Relaxed structures from a DFT study of the reaction Hf(NMe2)4 → Hf(NMe2)3* + NMe2* (dissociative adsorption) on bare amorphous HfO2

They can include metastable forms, forms that only their symmetry keeps from distorting, and reference structures, such as a clean host or a free molecule. Many lattices were held, and may come from another functional. Learned potentials proposed many of the starting structures, and made any amorphous part.

A free molecule (8 C, 24 H, 1 Hf and 4 N atoms), relaxed in r2SCAN+rVV10:
37
pbc="F F F"
Hf 0.018 -0.001 0.021
C -2.015 0 -2.199
N -1.859 0.129 -0.765
C -3.13 0.285 -0.095
H -2.651 -0.86 -2.469
H -2.474 0.897 -2.646
H -1.043 -0.149 -2.686
H -3.663 1.187 -0.436
H -2.989 0.368 0.987
H -3.798 -0.573 -0.279
C 2.285 -1.584 -1.556
N 1.015 -1.533 -0.87
C 0.319 -2.805 -0.906
H 2.168 -1.861 -2.616
H 2.778 -0.61 -1.515
H 2.961 -2.327 -1.103
H -0.654 -2.732 -0.402
H 0.89 -3.601 -0.401
H 0.127 -3.142 -1.938
C 0.725 2.737 -1.337
N 1.039 1.723 -0.355
C 2.191 2.083 0.447
H -0.152 2.448 -1.925
H 1.561 2.899 -2.036
H 0.505 3.709 -0.867
H 2.4 1.31 1.196
H 3.096 2.2 -0.17
H 2.038 3.033 0.984
C -0.603 0.767 2.82
N -0.105 -0.337 2.024
C 0.24 -1.486 2.827
H -0.835 1.633 2.184
H -1.525 0.502 3.362
H 0.134 1.103 3.568
H 0.618 -2.294 2.195
H 1.019 -1.247 3.57
H -0.63 -1.869 3.385

A slab (8 C, 30 H, 29 Hf, 4 N and 59 O atoms), relaxed in r2SCAN+rVV10 with the first 49 atoms held:
130
Lattice="11.0452 0 0 -0.3012 10.8186 0 0 0 30" pbc="T T F"
H 3.936 6.808 6
O 4.147 7.473 6.655
H 0.503 1.544 7.021
H 2.618 3.776 7.005
O 1.034 0.885 7.479
O 1.971 3.436 7.627
H 6.892 8.544 7.691
O 1.544 9.102 7.87
O 9.528 8.735 8.066
Hf 3.057 7.979 8.209
H 4.377 10.627 8.22
O 2.018 6.307 8.3
O 4.565 9.685 8.312
O 6.901 8.257 8.61
Hf -0.088 9.996 8.559
O 10.165 4.413 8.75
Hf 2.333 1.742 8.914
O 4.261 1.958 8.916
Hf 1.026 4.792 8.981
H 6.879 6.044 8.958
O 9.872 0.572 9.287
O 6.962 5.309 9.578
O 7.571 2.533 9.751
Hf 8.725 8.243 9.782
O 1.72 0.124 9.932
Hf 5.617 9.168 10.042
O 1.548 3.061 10.13
Hf 8.717 4.309 10.109
O 3.958 7.954 10.117
Hf 5.618 2.347 10.356
O 9.403 6.454 10.389
O 10.53 9.066 10.431
O 5.564 0.263 10.567
Hf 8.797 1.012 10.78
O 7.66 9.826 10.836
O 0.983 5.385 10.872
O 5.046 4.194 10.951
O 6.887 7.56 10.973
O 9.74 2.813 11.216
Hf 6.206 5.764 11.69
O 1.466 8.172 11.661
Hf 0.733 10.249 11.7
Hf -0.152 6.857 11.828
Hf 0.517 3.438 11.92
O 7.726 4.499 11.956
O 4.279 2.079 12.061
O 6.846 1.814 12.203
Hf 3.387 7.977 12.179
O 5.192 9.052 12.168
O 9.962 0.195 12.282
O 4.163 6.14 12.313
O 1.014 1.495 12.39
O 10.311 5.049 12.606
O 2.82 10.184 12.563
Hf 5.129 0.309 12.674
Hf 3.964 3.986 12.701
Hf 7.375 8.717 12.744
O 9.411 8.082 12.827
O 1.996 4.163 13.152
O 6.757 6.889 13.414
Hf 7.431 3.107 13.642
O 5.75 4.423 13.604
O 6.669 10.447 13.568
O 0.459 9.93 13.72
Hf 10.769 1.046 14.03
O 0.468 6.841 13.953
O -0.041 3.124 14.199
O 3.066 8.117 14.263
O 8.771 1.671 14.385
O 3.791 2.936 14.452
O 4.442 0.3 14.579
Hf 10.393 5.142 14.595
O 8.401 4.702 14.674
Hf 2.305 10.086 14.734
Hf 10.249 8.552 14.78
O 7.926 8.666 14.932
Hf 1.95 3.289 15.022
O 1.578 1.24 15.151
O 6.305 2.479 15.24
Hf 7.571 6.51 15.191
Hf 7.67 10.79 15.244
O 3.432 5.317 15.302
O 9.689 10.453 15.434
Hf 2.062 6.804 15.475
Hf 5.07 4.159 15.684
O 9.566 6.774 15.666
O 0.946 4.947 15.841
O 0.984 8.631 15.812
O 6.268 5.668 16.326
Hf 4.939 1.046 16.454
O 3.174 10.226 16.618
O 6.701 0.164 16.698
O 4.303 2.883 16.988
H 6.127 8.447 17.179
N 2.48 7.131 17.63
H 4.37 6.163 17.798
H 0.436 7.669 17.913
H 2.967 5.084 18.03
H 0.757 10.239 18.006
H 0.766 5.93 18.084
C 3.363 6.094 18.211
C 6.287 8.231 18.241
C 1.156 6.939 18.282
H 6.592 7.178 18.338
Hf 3.343 9.327 18.383
H 2.599 1.453 18.574
H 7.123 8.866 18.579
N 4.534 0.581 18.686
N 5.08 8.491 18.989
C 0.634 10.121 19.092
H 6.523 0.093 19.198
C 3.484 1.468 19.219
H -0.237 9.464 19.244
H 3.831 2.506 19.263
H 3.44 6.216 19.302
H 1.24 7.058 19.369
H 0.684 0.29 19.512
C 5.713 0.733 19.545
H 6.069 1.776 19.543
N 1.828 9.564 19.709
H 3.174 1.148 20.224
C 5.243 8.167 20.387
H 5.466 7.097 20.536
H 5.481 0.477 20.591
H 6.059 8.746 20.849
H 4.33 8.389 20.954
C 1.633 9.376 21.126
H 0.799 8.685 21.328
H 2.526 8.965 21.604
H 1.393 10.326 21.631

A slab (8 C, 30 H, 29 Hf, 4 N and 59 O atoms), relaxed in r2SCAN+rVV10 with the first 49 atoms held:
130
Lattice="11.0452 0 0 -0.3012 10.8186 0 0 0 30" pbc="T T F"
H 3.936 6.808 6
O 4.147 7.473 6.655
H 0.503 1.544 7.021
H 2.618 3.776 7.005
O 1.034 0.885 7.479
O 1.971 3.436 7.627
H 6.892 8.544 7.691
O 1.544 9.102 7.87
O 9.528 8.735 8.066
Hf 3.057 7.979 8.209
H 4.377 10.627 8.22
O 2.018 6.307 8.3
O 4.565 9.685 8.312
O 6.901 8.257 8.61
Hf -0.088 9.996 8.559
O 10.165 4.413 8.75
Hf 2.333 1.742 8.914
O 4.261 1.958 8.916
Hf 1.026 4.792 8.981
H 6.879 6.044 8.958
O 9.872 0.572 9.287
O 6.962 5.309 9.578
O 7.571 2.533 9.751
Hf 8.725 8.243 9.782
O 1.72 0.124 9.932
Hf 5.617 9.168 10.042
O 1.548 3.061 10.13
Hf 8.717 4.309 10.109
O 3.958 7.954 10.117
Hf 5.618 2.347 10.356
O 9.403 6.454 10.389
O 10.53 9.066 10.431
O 5.564 0.263 10.567
Hf 8.797 1.012 10.78
O 7.66 9.826 10.836
O 0.983 5.385 10.872
O 5.046 4.194 10.951
O 6.887 7.56 10.973
O 9.74 2.813 11.216
Hf 6.206 5.764 11.69
O 1.466 8.172 11.661
Hf 0.733 10.249 11.7
Hf -0.152 6.857 11.828
Hf 0.517 3.438 11.92
O 7.726 4.499 11.956
O 4.279 2.079 12.061
O 6.846 1.814 12.203
Hf 3.387 7.977 12.179
O 5.192 9.052 12.168
O 9.958 0.182 12.277
O 4.169 6.136 12.321
O 1.003 1.492 12.36
O 10.303 5.046 12.59
O 2.824 10.2 12.571
Hf 5.111 0.29 12.671
Hf 3.986 3.969 12.73
Hf 7.38 8.716 12.733
O 9.407 8.089 12.812
O 2.02 4.134 13.143
O 6.76 6.888 13.41
O 6.681 10.45 13.542
Hf 7.45 3.116 13.618
O 5.763 4.42 13.626
O 0.479 9.934 13.717
O 0.444 6.858 13.936
Hf 10.772 1.052 14.004
O -0.05 3.132 14.17
O 3.075 8.142 14.274
O 8.772 1.68 14.372
O 3.807 2.885 14.515
O 4.497 0.182 14.618
Hf 10.381 5.157 14.577
O 8.388 4.708 14.683
Hf 10.267 8.55 14.768
Hf 2.286 10.079 14.793
O 7.937 8.665 14.919
Hf 1.936 3.294 15.016
O 1.556 1.247 15.085
O 6.307 2.487 15.229
Hf 7.575 6.527 15.188
Hf 7.705 10.775 15.208
O 3.43 5.267 15.261
O 9.712 10.46 15.418
Hf 2.072 6.783 15.498
Hf 5.078 4.201 15.708
O 9.565 6.783 15.666
O 0.918 4.949 15.797
O 0.989 8.654 15.809
Hf 5.047 1.14 16.343
O 6.262 5.723 16.343
O 6.764 0.189 16.667
O 2.958 10.669 16.759
H 0.992 2.328 17.088
O 4.427 2.916 17.072
N 2.448 6.899 17.502
H 4.519 6.563 17.614
H 1.98 3.715 17.74
H 0.358 7.062 17.749
C 1.296 2.884 17.988
C 3.624 6.507 18.238
C 1.272 6.976 18.346
H 0.378 3.348 18.383
H 3.549 5.472 18.63
Hf 2.937 0.262 18.657
H 4.722 9.397 18.664
H 6.296 10.169 18.724
N 4.966 0.703 18.798
N 1.888 1.961 18.92
H 1.17 6.065 18.964
H 1.3 7.845 19.018
H 3.791 7.156 19.112
C 5.282 10.226 19.128
H 6.688 1.867 19.174
H 5.143 2.731 19.302
C 5.643 1.786 19.508
H 0.161 10.804 20.09
C 2.025 2.54 20.248
H 2.634 3.457 20.225
N 2.059 9.867 20.222
H 5.308 10.065 20.213
H 5.654 1.598 20.591
H 0.112 9.104 20.59
H 1.046 2.794 20.682
H 3.737 8.694 20.733
C 0.683 10.042 20.677
H 2.514 1.833 20.932
H 2.181 7.916 21.038
C 2.712 8.88 21.055
H 0.648 10.351 21.735
H 2.742 9.213 22.105

A slab (8 C, 30 H, 29 Hf, 4 N and 59 O atoms), relaxed in r2SCAN+rVV10 with the first 49 atoms held:
130
Lattice="11.0452 0 0 -0.3012 10.8186 0 0 0 30" pbc="T T F"
H 3.936 6.808 6
O 4.147 7.473 6.655
H 0.503 1.544 7.021
H 2.618 3.776 7.005
O 1.034 0.885 7.479
O 1.971 3.436 7.627
H 6.892 8.544 7.691
O 1.544 9.102 7.87
O 9.528 8.735 8.066
Hf 3.057 7.979 8.209
H 4.377 10.627 8.22
O 2.018 6.307 8.3
O 4.565 9.685 8.312
O 6.901 8.257 8.61
Hf -0.088 9.996 8.559
O 10.165 4.413 8.75
Hf 2.333 1.742 8.914
O 4.261 1.958 8.916
Hf 1.026 4.792 8.981
H 6.879 6.044 8.958
O 9.872 0.572 9.287
O 6.962 5.309 9.578
O 7.571 2.533 9.751
Hf 8.725 8.243 9.782
O 1.72 0.124 9.932
Hf 5.617 9.168 10.042
O 1.548 3.061 10.13
Hf 8.717 4.309 10.109
O 3.958 7.954 10.117
Hf 5.618 2.347 10.356
O 9.403 6.454 10.389
O 10.53 9.066 10.431
O 5.564 0.263 10.567
Hf 8.797 1.012 10.78
O 7.66 9.826 10.836
O 0.983 5.385 10.872
O 5.046 4.194 10.951
O 6.887 7.56 10.973
O 9.74 2.813 11.216
Hf 6.206 5.764 11.69
O 1.466 8.172 11.661
Hf 0.733 10.249 11.7
Hf -0.152 6.857 11.828
Hf 0.517 3.438 11.92
O 7.726 4.499 11.956
O 4.279 2.079 12.061
O 6.846 1.814 12.203
Hf 3.387 7.977 12.179
O 5.192 9.052 12.168
O 9.948 0.186 12.274
O 0.982 1.493 12.346
O 4.162 6.129 12.336
O 2.819 10.192 12.532
Hf 5.163 0.303 12.635
O 10.325 5.058 12.611
Hf 3.988 3.959 12.748
O 9.397 8.083 12.82
Hf 7.377 8.712 12.751
O 2.018 4.133 13.179
O 6.745 6.884 13.416
Hf 7.446 3.101 13.639
O 6.686 10.449 13.569
O 5.754 4.399 13.656
O 0.455 9.899 13.714
Hf 10.748 1.042 14.004
O 0.454 6.892 13.972
O -0.054 3.134 14.205
O 3.03 8.126 14.263
O 8.762 1.671 14.392
O 4.468 0.242 14.516
O 3.781 2.901 14.559
Hf 10.399 5.17 14.599
O 8.407 4.695 14.664
Hf 2.293 10.155 14.721
Hf 10.221 8.548 14.772
O 7.92 8.658 14.932
O 1.585 1.234 14.991
Hf 1.906 3.281 15.062
O 6.293 2.389 15.187
Hf 7.558 6.486 15.195
Hf 7.652 10.788 15.267
O 3.46 5.275 15.423
O 9.668 10.443 15.37
Hf 2.138 6.799 15.51
O 9.54 6.774 15.647
Hf 5.098 4.099 15.77
O 0.946 5.004 15.841
O 0.965 8.705 15.924
Hf 4.931 1.008 16.314
O 6.317 5.597 16.361
H 4.497 8.414 16.571
O 3.013 10.523 16.641
O 6.618 0.066 16.697
H 0.797 2.479 17.132
O 4.512 2.784 17.135
H 9.853 1.238 17.432
H 4.884 6.912 17.431
N 2.815 7.433 17.447
C 4.249 7.801 17.444
H 2.366 1.837 17.745
H 10.74 6.805 17.729
N 0.735 0.511 17.928
C 1.288 1.827 17.922
Hf 1.581 9.54 17.967
C 10.361 0.599 18.186
H 3.278 5.495 18.221
H 9.593 10.43 18.161
H 4.49 8.396 18.334
C 2.637 6.362 18.446
H 1.601 6.021 18.481
H 9.337 7.469 18.571
C 10.419 7.261 18.668
H 3.967 0.939 18.83
H 1.103 2.388 18.855
N 0.127 8.452 18.964
H 10.14 1.056 19.166
H 2.905 6.716 19.448
H 4.903 10.572 19.354
H 10.519 6.5 19.463
N 2.874 9.928 19.538
C 4.187 0.143 19.552
C 10.734 9.004 20.237
H 9.658 9.241 20.228
H 4.233 0.651 20.529
H 0.231 9.925 20.475
H 2.245 8.326 20.746
H 4.001 8.584 20.746
C 3.021 9.094 20.714
H -0.145 8.293 21.063
H 2.944 9.687 21.641

A slab (8 C, 30 H, 29 Hf, 4 N and 59 O atoms), relaxed in r2SCAN+rVV10 with the first 49 atoms held:
130
Lattice="11.0452 0 0 -0.3012 10.8186 0 0 0 30" pbc="T T F"
H 3.936 6.808 6
O 4.147 7.473 6.655
H 0.503 1.544 7.021
H 2.618 3.776 7.005
O 1.034 0.885 7.479
O 1.971 3.436 7.627
H 6.892 8.544 7.691
O 1.544 9.102 7.87
O 9.528 8.735 8.066
Hf 3.057 7.979 8.209
H 4.377 10.627 8.22
O 2.018 6.307 8.3
O 4.565 9.685 8.312
O 6.901 8.257 8.61
Hf -0.088 9.996 8.559
O 10.165 4.413 8.75
Hf 2.333 1.742 8.914
O 4.261 1.958 8.916
Hf 1.026 4.792 8.981
H 6.879 6.044 8.958
O 9.872 0.572 9.287
O 6.962 5.309 9.578
O 7.571 2.533 9.751
Hf 8.725 8.243 9.782
O 1.72 0.124 9.932
Hf 5.617 9.168 10.042
O 1.548 3.061 10.13
Hf 8.717 4.309 10.109
O 3.958 7.954 10.117
Hf 5.618 2.347 10.356
O 9.403 6.454 10.389
O 10.53 9.066 10.431
O 5.564 0.263 10.567
Hf 8.797 1.012 10.78
O 7.66 9.826 10.836
O 0.983 5.385 10.872
O 5.046 4.194 10.951
O 6.887 7.56 10.973
O 9.74 2.813 11.216
Hf 6.206 5.764 11.69
O 1.466 8.172 11.661
Hf 0.733 10.249 11.7
Hf -0.152 6.857 11.828
Hf 0.517 3.438 11.92
O 7.726 4.499 11.956
O 4.279 2.079 12.061
O 6.846 1.814 12.203
Hf 3.387 7.977 12.179
O 5.192 9.052 12.168
O 9.946 0.146 12.28
O 0.97 1.485 12.339
O 4.141 6.126 12.346
O 2.825 10.231 12.544
O 10.285 5.046 12.572
Hf 5.102 0.274 12.655
Hf 3.937 3.96 12.735
Hf 7.38 8.706 12.73
O 9.424 8.076 12.828
O 1.987 4.177 13.174
O 6.751 6.881 13.419
O 6.689 10.428 13.531
Hf 7.386 3.104 13.658
O 5.705 4.423 13.678
O 0.501 9.88 13.744
O 0.477 6.864 13.873
Hf 10.737 1.032 13.975
O -0.078 3.111 14.204
O 3.084 8.166 14.228
O 8.747 1.666 14.368
Hf 10.355 5.115 14.539
O 4.533 0.141 14.606
O 3.724 3.04 14.611
O 8.373 4.679 14.677
Hf 10.259 8.539 14.761
O 7.986 8.638 14.899
Hf 2.312 10.203 14.883
O 1.526 1.198 14.979
Hf 1.838 3.206 15.202
Hf 7.573 6.495 15.197
Hf 7.732 10.73 15.193
O 6.282 2.507 15.294
Hf 2.016 6.818 15.26
O 9.748 10.431 15.422
O 9.58 6.753 15.619
O 0.934 5.052 15.693
O 3.497 5.524 15.707
Hf 5.023 4.222 15.816
O 1.087 8.508 15.903
Hf 5.111 1.062 16.373
O 6.322 5.668 16.393
O 6.806 0.045 16.632
O 3.202 0.201 16.714
H 10.378 2.914 16.929
H 0.073 1.289 17.065
O 4.358 2.856 17.175
N 1.428 2.902 17.398
C 0.078 2.301 17.473
H 0.537 4.764 17.935
H 2.299 4.715 18.087
C 1.385 4.133 18.224
H 1.7 9.405 18.163
H 3.964 9.478 18.367
Hf 2.961 1.555 18.475
H 10.773 2.249 18.511
N 4.99 0.634 18.559
H 0.006 9.622 18.604
H 5.706 9.6 18.698
C 4.722 10.035 18.923
H 6.076 2.389 19
C 1.043 9.726 18.969
H 7.026 0.883 19.067
H 4.137 4.362 19.197
C 6.047 1.334 19.287
H 1.289 3.887 19.288
N 1.63 0.272 19.364
H 1.156 9.031 19.818
H 4.525 9.899 19.997
H 10.711 0.553 20.097
N 3.388 2.649 20.174
C 3.988 3.968 20.205
C 0.715 0.671 20.418
H 5.885 1.287 20.372
H 0.865 1.716 20.703
H 4.973 3.947 20.699
H 3.366 4.689 20.763
H 0.84 0.053 21.322
H 3.064 1.047 21.506
C 3.394 2.087 21.513
H 4.403 2.118 21.955
H 2.734 2.649 22.197

A slab (8 C, 30 H, 29 Hf, 4 N and 59 O atoms), relaxed in r2SCAN+rVV10 with the first 49 atoms held:
130
Lattice="11.0452 0 0 -0.3012 10.8186 0 0 0 30" pbc="T T F"
H 3.936 6.808 6
O 4.147 7.473 6.655
H 0.503 1.544 7.021
H 2.618 3.776 7.005
O 1.034 0.885 7.479
O 1.971 3.436 7.627
H 6.892 8.544 7.691
O 1.544 9.102 7.87
O 9.528 8.735 8.066
Hf 3.057 7.979 8.209
H 4.377 10.627 8.22
O 2.018 6.307 8.3
O 4.565 9.685 8.312
O 6.901 8.257 8.61
Hf -0.088 9.996 8.559
O 10.165 4.413 8.75
Hf 2.333 1.742 8.914
O 4.261 1.958 8.916
Hf 1.026 4.792 8.981
H 6.879 6.044 8.958
O 9.872 0.572 9.287
O 6.962 5.309 9.578
O 7.571 2.533 9.751
Hf 8.725 8.243 9.782
O 1.72 0.124 9.932
Hf 5.617 9.168 10.042
O 1.548 3.061 10.13
Hf 8.717 4.309 10.109
O 3.958 7.954 10.117
Hf 5.618 2.347 10.356
O 9.403 6.454 10.389
O 10.53 9.066 10.431
O 5.564 0.263 10.567
Hf 8.797 1.012 10.78
O 7.66 9.826 10.836
O 0.983 5.385 10.872
O 5.046 4.194 10.951
O 6.887 7.56 10.973
O 9.74 2.813 11.216
Hf 6.206 5.764 11.69
O 1.466 8.172 11.661
Hf 0.733 10.249 11.7
Hf -0.152 6.857 11.828
Hf 0.517 3.438 11.92
O 7.726 4.499 11.956
O 4.279 2.079 12.061
O 6.846 1.814 12.203
Hf 3.387 7.977 12.179
O 5.192 9.052 12.168
O 9.944 0.144 12.278
O 0.966 1.485 12.338
O 4.14 6.125 12.347
O 2.824 10.234 12.547
O 10.287 5.045 12.572
Hf 5.108 0.275 12.653
Hf 3.939 3.958 12.739
Hf 7.381 8.704 12.73
O 9.424 8.074 12.828
O 1.988 4.168 13.176
O 6.751 6.881 13.42
O 6.694 10.427 13.53
Hf 7.386 3.105 13.66
O 5.705 4.424 13.68
O 0.499 9.879 13.742
O 0.479 6.864 13.873
Hf 10.731 1.031 13.971
O -0.083 3.109 14.212
O 3.084 8.169 14.228
O 8.743 1.663 14.37
Hf 10.359 5.115 14.539
O 4.544 0.138 14.601
O 3.722 3.041 14.626
O 8.376 4.678 14.676
Hf 10.263 8.539 14.761
O 7.987 8.636 14.901
Hf 2.318 10.208 14.875
O 1.515 1.194 14.976
Hf 1.832 3.199 15.206
Hf 7.576 6.493 15.197
Hf 7.73 10.727 15.196
O 6.281 2.509 15.293
Hf 2.02 6.822 15.264
O 9.747 10.431 15.425
O 9.583 6.751 15.619
O 0.942 5.05 15.687
O 3.508 5.539 15.711
Hf 5.023 4.228 15.826
O 1.084 8.509 15.904
Hf 5.108 1.068 16.371
O 6.332 5.665 16.399
O 6.801 0.046 16.633
O 3.197 0.233 16.689
H 0.006 1.354 16.978
H 10.347 2.989 17.075
O 4.382 2.86 17.193
N 1.418 2.894 17.41
C 0.063 2.31 17.501
H 0.5 10.344 17.714
H 0.599 4.807 17.874
C 1.382 4.13 18.232
H 2.342 4.65 18.181
H 3.853 9.514 18.403
Hf 2.97 1.553 18.499
H 10.821 2.137 18.548
N 4.987 0.63 18.57
H 5.621 9.55 18.634
H 0.966 9.025 18.778
C 0.616 10.07 18.763
H 6.226 2.301 18.949
C 4.671 10.024 18.918
H 7.025 0.726 19.111
H 10.664 10.09 19.236
C 6.088 1.271 19.289
H 1.172 3.894 19.279
N 1.849 0.128 19.443
H 4.879 3.886 19.374
H 4.533 9.885 19.999
N 3.255 2.78 20.133
C 4.227 3.849 20.247
H 3.725 4.829 20.33
H 5.899 1.299 20.371
H 2.104 9.422 20.791
C 1.781 10.475 20.795
H 4.857 3.739 21.145
H 1.53 2.136 21.169
H 2.861 0.241 21.29
C 2.357 2.841 21.273
H 1.925 3.851 21.379
H 0.869 10.529 21.413
H 2.878 2.623 22.22

A slab (8 C, 30 H, 29 Hf, 4 N and 59 O atoms), relaxed in r2SCAN+rVV10 with the first 49 atoms held:
130
Lattice="11.0452 0 0 -0.3012 10.8186 0 0 0 30" pbc="T T F"
H 3.936 6.808 6
O 4.146 7.474 6.655
H 0.503 1.544 7.021
H 2.618 3.776 7.006
O 1.034 0.885 7.479
O 1.971 3.436 7.627
H 6.892 8.544 7.691
O 1.544 9.102 7.87
O 9.528 8.735 8.066
Hf 3.057 7.979 8.209
H 4.377 10.627 8.22
O 2.018 6.307 8.3
O 4.565 9.685 8.312
O 6.901 8.256 8.61
Hf -0.088 9.996 8.558
O 10.165 4.413 8.75
Hf 2.333 1.742 8.914
O 4.261 1.958 8.916
Hf 1.026 4.792 8.981
H 6.879 6.044 8.958
O 9.872 0.572 9.287
O 6.962 5.309 9.578
O 7.57 2.533 9.751
Hf 8.725 8.243 9.782
O 1.72 0.124 9.932
Hf 5.617 9.168 10.042
O 1.548 3.061 10.13
Hf 8.717 4.309 10.109
O 3.958 7.954 10.117
Hf 5.618 2.347 10.356
O 9.403 6.454 10.39
O 10.53 9.066 10.431
O 5.564 0.263 10.567
Hf 8.797 1.012 10.78
O 7.66 9.826 10.836
O 0.983 5.385 10.872
O 5.046 4.194 10.951
O 6.887 7.56 10.973
O 9.74 2.813 11.216
Hf 6.206 5.764 11.69
O 1.466 8.172 11.661
Hf 0.732 10.249 11.7
Hf -0.152 6.857 11.828
Hf 0.517 3.438 11.92
O 7.726 4.499 11.956
O 4.279 2.08 12.061
O 6.846 1.814 12.203
Hf 3.387 7.977 12.179
O 5.192 9.052 12.168
O 9.965 0.195 12.281
O 4.164 6.14 12.314
O 1.016 1.496 12.388
O 10.31 5.049 12.606
O 2.821 10.184 12.566
Hf 5.127 0.309 12.675
Hf 3.965 3.985 12.702
Hf 7.374 8.717 12.743
O 9.412 8.083 12.824
O 1.997 4.164 13.151
O 6.757 6.889 13.414
Hf 7.43 3.108 13.641
O 5.75 4.423 13.607
O 6.669 10.449 13.562
O 0.462 9.931 13.72
Hf 10.775 1.047 14.029
O 0.465 6.842 13.953
O -0.04 3.127 14.198
O 3.065 8.115 14.264
O 8.776 1.676 14.38
O 3.791 2.935 14.455
O 4.444 0.294 14.584
Hf 10.387 5.143 14.595
O 8.395 4.705 14.679
Hf 2.306 10.086 14.741
Hf 10.248 8.553 14.777
O 7.927 8.669 14.926
Hf 1.95 3.294 15.022
O 1.581 1.241 15.15
O 6.307 2.475 15.241
Hf 7.565 6.514 15.195
Hf 7.676 10.795 15.234
O 3.424 5.307 15.312
O 9.693 10.455 15.43
Hf 2.057 6.803 15.474
Hf 5.069 4.154 15.689
O 9.562 6.777 15.664
O 0.939 4.949 15.842
O 0.984 8.631 15.81
O 6.255 5.676 16.327
Hf 4.948 1.039 16.458
O 3.178 10.223 16.63
O 6.712 0.155 16.69
O 4.313 2.874 16.996
H 6.37 8.611 17.291
N 2.461 7.124 17.634
H 4.326 6.117 17.839
H 0.423 7.7 17.891
H 2.895 5.061 18.011
H 0.721 5.96 18.082
H 0.76 10.092 18.069
C 3.306 6.059 18.221
C 1.127 6.963 18.274
H 6.697 7.18 18.309
C 6.406 8.242 18.319
Hf 3.393 9.29 18.376
H 2.662 1.417 18.636
N 4.6 0.544 18.686
H 7.201 8.806 18.837
N 5.124 8.416 18.959
H 6.598 0.045 19.154
C 0.698 10.055 19.166
C 3.566 1.428 19.254
H 3.915 2.465 19.295
H 3.348 6.158 19.315
H 1.204 7.092 19.361
H -0.159 9.409 19.416
H 0.766 0.252 19.524
C 5.792 0.672 19.531
H 6.148 1.715 19.555
N 1.93 9.552 19.755
H 3.287 1.103 20.266
C 5.145 7.914 20.317
H 5.432 6.851 20.35
H 5.574 0.384 20.572
H 4.154 7.986 20.784
H 5.852 8.472 20.952
C 1.831 9.499 21.194
H 1.074 8.768 21.524
H 1.536 10.476 21.61
H 2.785 9.226 21.651

A slab (8 C, 30 H, 29 Hf, 4 N and 59 O atoms), relaxed in r2SCAN+rVV10 with the first 49 atoms held:
130
Lattice="11.0452 0 0 -0.3012 10.8186 0 0 0 30" pbc="T T F"
H 3.936 6.808 6
O 4.147 7.473 6.655
H 0.503 1.544 7.021
H 2.618 3.776 7.005
O 1.034 0.885 7.479
O 1.971 3.436 7.627
H 6.892 8.544 7.691
O 1.544 9.102 7.87
O 9.528 8.735 8.066
Hf 3.057 7.979 8.209
H 4.377 10.627 8.22
O 2.018 6.307 8.3
O 4.565 9.685 8.312
O 6.901 8.257 8.61
Hf -0.088 9.996 8.559
O 10.165 4.413 8.75
Hf 2.333 1.742 8.914
O 4.261 1.958 8.916
Hf 1.026 4.792 8.981
H 6.879 6.044 8.958
O 9.872 0.572 9.287
O 6.962 5.309 9.578
O 7.571 2.533 9.751
Hf 8.725 8.243 9.782
O 1.72 0.124 9.932
Hf 5.617 9.168 10.042
O 1.548 3.061 10.13
Hf 8.717 4.309 10.109
O 3.958 7.954 10.117
Hf 5.618 2.347 10.356
O 9.403 6.454 10.389
O 10.53 9.066 10.431
O 5.564 0.263 10.567
Hf 8.797 1.012 10.78
O 7.66 9.826 10.836
O 0.983 5.385 10.872
O 5.046 4.194 10.951
O 6.887 7.56 10.973
O 9.74 2.813 11.216
Hf 6.206 5.764 11.69
O 1.466 8.172 11.661
Hf 0.733 10.249 11.7
Hf -0.152 6.857 11.828
Hf 0.517 3.438 11.92
O 7.726 4.499 11.956
O 4.279 2.079 12.061
O 6.846 1.814 12.203
Hf 3.387 7.977 12.179
O 5.192 9.052 12.168
O 9.939 0.14 12.259
O 0.962 1.473 12.341
O 4.144 6.107 12.332
O 2.811 10.15 12.503
Hf 5.174 0.291 12.638
O 10.296 5.029 12.584
Hf 3.986 3.943 12.758
Hf 7.363 8.766 12.782
O 9.394 8.053 12.892
O 2.049 4.07 13.213
O 6.752 6.92 13.413
Hf 7.484 3.12 13.613
O 5.733 4.455 13.663
O 0.444 9.844 13.732
O 6.633 10.465 13.654
O 0.525 6.768 13.867
Hf 10.714 1 13.976
O 10.955 3.092 14.207
O 3.076 8.099 14.233
O 8.749 1.641 14.324
O 4.349 0.338 14.448
Hf 10.376 5.094 14.567
O 8.388 4.73 14.676
O 3.815 2.928 14.827
Hf 10.224 8.571 14.805
Hf 2.301 10.04 14.772
O 1.518 1.139 14.995
O 7.894 8.702 15.013
O 6.417 2.558 15.178
Hf 1.841 3.128 15.228
Hf 7.616 6.601 15.181
Hf 2.006 6.74 15.281
Hf 7.89 0.132 15.413
O 9.64 10.443 15.386
O 3.565 5.476 15.588
O 9.612 6.766 15.628
Hf 5.218 4.305 15.754
O 0.935 4.961 15.81
O 1.021 8.424 15.876
Hf 4.427 1.251 16.21
O 6.361 5.808 16.397
H 9.15 3.136 16.543
O 2.987 10.522 16.581
O 6.245 0.356 16.657
H 10.515 1.995 16.664
C 9.589 2.338 17.152
N 2.362 2.518 17.248
N 8.632 1.25 17.293
O 5.228 2.979 17.341
H 1.306 0.683 17.412
H 3.108 4.474 17.684
H 9.805 10.645 17.886
C 1.678 1.486 18.043
H 9.87 2.757 18.127
C 9.151 0.242 18.233
Hf 6.719 1.895 18.172
C 2.631 3.627 18.179
H 7.547 4.785 18.182
H 8.137 10.229 18.339
H 5.631 9.633 18.532
H 0.848 1.927 18.611
H 1.685 3.993 18.605
H 2.366 1.035 18.773
H 3.281 3.311 19.004
H 9.314 0.666 19.237
C 7.919 4.533 19.182
H 9.007 4.722 19.195
N 5.698 0.69 19.449
H 4.13 9.819 19.442
C 5.201 10.07 19.435
N 7.596 3.164 19.536
H 7.457 5.25 19.881
H 5.661 9.596 20.316
H 3.96 1.095 20.587
C 5.042 1.299 20.596
H 5.183 2.384 20.595
C 8.088 2.835 20.856
H 9.186 2.934 20.921
H 7.828 1.807 21.123
H 5.442 0.909 21.545
H 7.663 3.501 21.625
